Relaxed point defects in GeS2 (I-42d)

Each is one defect in a periodic cell, named by the atoms that it adds and removes. Nearby atoms may have rearranged, and its site needn't be the most stable one. Unless it was free, the lattice is the bulk crystal's, which may come from another functional.

P in place of one S atom (Ge16PS31, charge +1), loosely relaxed in r2SCAN+rVV10:
48
Lattice="-11.0943 0 0 0 -11.0943 0 -5.5471 -5.5471 9.0883" pbc="T T T"
Ge -5.491 -5.479 0.004
Ge -5.765 -11.044 0.267
S -1.117 -7.018 0.976
P -9.306 -10.226 1.08
S -4.328 -9.612 1.106
S -9.719 -4.142 1.116
S -4.192 -4.087 1.15
S -6.832 -6.814 1.192
S -1.304 -1.4 1.161
S -6.969 -1.455 1.345
Ge -10.738 -8.345 2.004
Ge -5.5 -8.165 2.347
Ge -11.089 -2.827 2.275
Ge -5.532 -2.819 2.383
S -12.193 -9.592 3.237
S -9.602 -6.951 3.317
S -3.958 -6.913 3.346
S -12.483 -4.164 3.378
S -9.751 -12.577 3.453
S -4.127 -12.55 3.454
S -6.827 -9.523 3.505
S -6.949 -4.133 3.497
Ge -13.6 -8.264 4.392
Ge -13.817 -2.806 4.541
Ge -8.329 -13.858 4.599
Ge -8.343 -8.271 4.579
S -3.828 -9.726 5.439
S -9.651 -9.725 5.636
S -4.161 -4.14 5.638
S -12.435 -12.631 5.741
S -6.986 -12.468 5.697
S -12.467 -6.792 5.705
S -9.703 -4.104 5.746
S -7.14 -6.918 5.85
Ge -13.705 -11.085 6.73
Ge -14.115 -5.688 6.719
Ge -8.293 -11.049 6.812
Ge -8.451 -5.488 6.942
S -15.464 -7.144 7.637
S -15.194 -12.332 7.819
S -12.402 -9.724 7.907
S -6.899 -9.705 7.918
S -6.923 -15.369 8.039
S -9.644 -12.37 7.997
S -10.023 -6.716 8.006
S -13.36 -15.368 8.583
Ge -16.566 -11.029 8.99
Ge -5.503 -5.745 8.959

P in place of one S atom (Ge16PS31, charge +3), relaxed in r2SCAN+rVV10:
48
Lattice="-11.0943 0 0 0 -11.0943 0 -5.5471 -5.5471 9.0883" pbc="T T T"
Ge -5.437 -10.951 0.044
Ge -0.466 -11.206 0.212
S -1.792 -1.706 0.907
S -6.766 -6.923 1.126
S -1.428 -6.948 1.06
S -9.934 -4.175 1.105
S -4.112 -4.181 1.066
S -6.701 -1.379 1.083
S -4.094 -9.662 1.235
P -9.451 -11.128 1.267
Ge -11.446 -2.904 2.108
Ge -5.43 -2.825 2.215
Ge -5.453 -8.259 2.314
Ge -11.363 -7.751 2.688
S -9.932 -12.432 2.968
S -9.456 -6.909 3.162
S -7.009 -4.096 3.176
S -6.866 -9.58 3.433
S -4.188 -12.622 3.52
S -12.349 -9.483 3.548
S -4.095 -6.936 3.492
S -12.505 -4.185 3.542
Ge -8.229 -2.715 4.35
Ge -8.236 -8.261 4.57
Ge -13.951 -8.304 4.704
Ge -13.927 -2.856 4.661
S -7.023 -12.313 5.392
S -9.639 -3.989 5.523
S -9.672 -9.566 5.643
S -6.95 -6.771 5.626
S -12.555 -12.544 5.705
S -4.125 -9.774 5.736
S -4.129 -4.265 5.833
S -12.563 -7.017 5.904
Ge -8.38 -11.067 6.678
Ge -8.318 -5.379 6.705
Ge -13.852 -11.15 6.869
Ge -13.773 -5.488 6.976
S -9.687 -12.43 7.83
S -6.926 -9.806 7.785
S -9.741 -6.682 7.794
S -6.895 -15.24 7.979
S -15.26 -12.497 7.98
S -12.48 -9.793 7.974
S -12.5 -15.194 8.123
S -15.122 -6.762 8.476
Ge -11.02 -11.099 9.033
Ge -5.595 -11.124 8.968

P in place of one S atom (Ge16PS31, atomic moments summing to 0.5 μB), relaxed in r2SCAN+rVV10:
48
Lattice="-11.0943 0 0 0 -11.0943 0 -5.5471 -5.5471 9.0883" pbc="T T T"
Ge -5.553 -5.556 0.005
Ge -0.016 -5.554 0.007
S -4.25 -9.714 1.134
S -6.882 -6.938 1.147
S -1.318 -6.948 1.148
S -9.776 -4.166 1.129
S -4.231 -4.171 1.141
S -6.882 -1.401 1.112
S -1.325 -1.391 1.08
P -9.602 -9.771 1.168
Ge -11.112 -2.766 2.235
Ge -11.062 -8.341 2.266
Ge -5.562 -8.327 2.283
Ge -5.552 -2.771 2.263
S -9.733 -12.524 3.381
S -4.155 -12.542 3.389
S -12.479 -9.676 3.381
S -6.955 -9.625 3.441
S -4.16 -7.021 3.417
S -12.473 -4.093 3.393
S -6.949 -4.078 3.402
S -9.753 -6.968 3.467
Ge -8.335 -13.841 4.53
Ge -13.853 -8.357 4.526
Ge -2.776 -2.78 4.527
Ge -8.346 -8.284 4.568
S -12.534 -6.953 5.646
S -4.104 -4.179 5.641
S -12.543 -12.511 5.686
S -7.01 -12.471 5.675
S -9.66 -9.705 5.687
S -4.09 -9.742 5.668
S -7.003 -6.928 5.705
S -9.656 -4.144 5.664
Ge -13.866 -11.124 6.816
Ge -8.333 -11.087 6.819
Ge -13.888 -5.593 6.769
Ge -8.318 -5.511 6.814
S -15.308 -6.914 7.844
S -12.53 -15.337 7.93
S -6.931 -15.287 7.946
S -6.93 -9.771 7.945
S -9.717 -6.841 7.934
S -15.272 -12.436 7.959
S -9.703 -12.422 7.964
S -12.492 -9.789 7.954
Ge -5.522 -5.544 9.048
Ge -11.118 -5.54 9.073

P in place of one S atom (Ge16PS31, charge +2, atomic moments summing to 0.5 μB), loosely relaxed in r2SCAN+rVV10:
48
Lattice="-11.0943 0 0 0 -11.0943 0 -5.5471 -5.5471 9.0883" pbc="T T T"
Ge -5.507 -5.559 0.01
Ge -0.457 -11.062 0.183
P -9.427 -10.544 0.828
S -1.617 -1.618 1.025
S -6.818 -6.972 1.138
S -1.41 -6.925 1.119
S -4.174 -4.173 1.133
S -9.836 -4.127 1.137
S -6.782 -1.368 1.061
S -4.129 -9.71 1.171
Ge -5.514 -2.778 2.239
Ge -5.502 -8.351 2.278
Ge -11.221 -2.785 2.251
Ge -11.356 -7.811 2.714
S -9.434 -6.999 3.182
S -9.833 -12.504 3.338
S -6.989 -4.068 3.297
S -4.206 -12.525 3.439
S -6.894 -9.699 3.399
S -4.136 -7.018 3.447
S -12.538 -4.114 3.447
S -12.344 -9.559 3.537
Ge -8.374 -2.744 4.427
Ge -2.826 -13.851 4.557
Ge -8.224 -8.376 4.578
Ge -2.869 -8.365 4.659
S -9.723 -4.167 5.514
S -7.041 -12.485 5.586
S -6.947 -6.871 5.606
S -12.584 -12.477 5.692
S -9.648 -9.662 5.681
S -4.104 -4.184 5.717
S -4.156 -9.75 5.786
S -12.55 -7.035 5.768
Ge -8.375 -5.506 6.661
Ge -8.348 -11.13 6.769
Ge -13.725 -5.432 6.789
Ge -13.881 -11.137 6.905
S -7.018 -15.274 7.87
S -12.36 -15.214 7.935
S -9.709 -12.448 7.924
S -6.958 -9.793 7.889
S -9.693 -6.834 7.855
S -15.285 -12.463 8.037
S -12.486 -9.795 8
S -15.052 -6.506 8.378
Ge -10.996 -16.592 9.067
Ge -5.572 -11.06 9.065

P in place of one S atom (Ge32PS63, charge -1), loosely relaxed in r2SCAN+rVV10:
96
Lattice="0 -11.0943 -9.0883 -11.0943 0 -9.0883 11.0943 0 -9.0883" pbc="T T T"
S -1.389 -9.624 -23.877
Ge -2.762 -8.339 -22.742
S -4.1 -9.694 -21.563
S 1.456 -9.715 -21.587
S -1.458 -6.934 -21.59
Ge -2.779 -11.092 -20.453
Ge 2.775 -11.093 -20.457
S -6.896 -9.792 -19.364
S -1.387 -9.773 -19.314
S 4.157 -9.778 -19.304
S -4.169 -6.874 -19.31
S 1.383 -6.865 -19.316
S -1.401 -4.233 -19.306
Ge -5.553 -5.554 -18.168
Ge 0.003 -5.541 -18.172
Ge -10.998 -11.025 -18.104
S 4.23 -6.933 -17.051
S -1.312 -1.422 -17.111
P -9.554 -9.707 -17.043
S -4.22 -9.706 -17.043
S 1.319 -9.706 -17.041
S 6.875 -9.707 -17.041
S -6.875 -6.939 -17.03
S -1.323 -6.937 -17.043
S -4.224 -4.167 -17.037
S 1.323 -4.176 -17.02
Ge -10.998 -8.393 -15.978
Ge -5.539 -8.318 -15.896
Ge -0.002 -8.318 -15.9
Ge 5.551 -8.319 -15.907
Ge -5.541 -2.778 -15.897
Ge -0.011 -2.743 -15.931
S -1.386 -9.644 -14.766
S 4.157 -9.638 -14.776
S -4.14 -6.988 -14.778
S 1.391 -6.999 -14.771
S -6.933 -4.105 -14.776
S -1.362 -4.083 -14.755
S 4.164 -4.096 -14.77
S -4.15 -1.457 -14.767
S 1.398 -1.438 -14.789
S -6.894 -9.62 -14.717
S -9.75 -6.991 -14.705
S 6.913 -7.001 -14.749
Ge -8.333 -8.296 -13.635
Ge -2.778 -8.325 -13.625
Ge 2.775 -8.321 -13.623
Ge -8.311 -2.774 -13.635
Ge -2.763 -2.779 -13.629
Ge 2.755 -2.775 -13.648
S -4.101 -9.721 -12.516
S 1.457 -9.699 -12.491
S -6.988 -6.949 -12.462
S -1.447 -6.94 -12.497
S 4.087 -6.913 -12.5
S -9.628 -4.161 -12.496
S -4.095 -4.161 -12.494
S 1.445 -4.158 -12.493
S 6.996 -4.16 -12.495
S -6.989 -1.37 -12.533
S -1.448 -1.381 -12.497
S 4.087 -1.405 -12.495
Ge 8.316 -5.558 -11.365
Ge -8.31 -5.548 -11.357
Ge -2.762 -5.544 -11.362
Ge -8.333 -0.024 -11.356
Ge -2.763 -11.078 -11.339
Ge 2.754 -5.545 -11.344
S -9.749 -1.331 -10.287
S -1.39 -9.794 -10.203
S -4.152 -6.867 -10.228
S 1.401 -6.884 -10.2
S -6.932 -4.217 -10.215
S -1.36 -4.238 -10.24
S 4.165 -4.226 -10.223
S -4.14 -1.334 -10.211
S 1.393 -1.322 -10.22
S 6.912 -1.321 -10.242
Ge -0.012 -5.579 -9.062
Ge -5.539 -5.545 -9.095
Ge -5.541 -0.001 -9.097
Ge -0.001 -0.002 -9.091
Ge 5.551 -0.002 -9.084
S -4.221 -4.157 -7.953
S 1.322 -4.145 -7.975
S -6.876 -1.376 -7.956
S -1.313 -6.898 -7.879
S -1.323 -1.382 -7.948
S 4.229 -1.385 -7.937
Ge -5.554 -2.768 -6.825
Ge 0.002 -2.781 -6.821
S -1.4 -4.088 -5.684
S 1.382 -1.457 -5.677
S -4.17 -1.446 -5.682
Ge -2.779 -2.762 -4.539
S -1.458 -1.386 -3.403
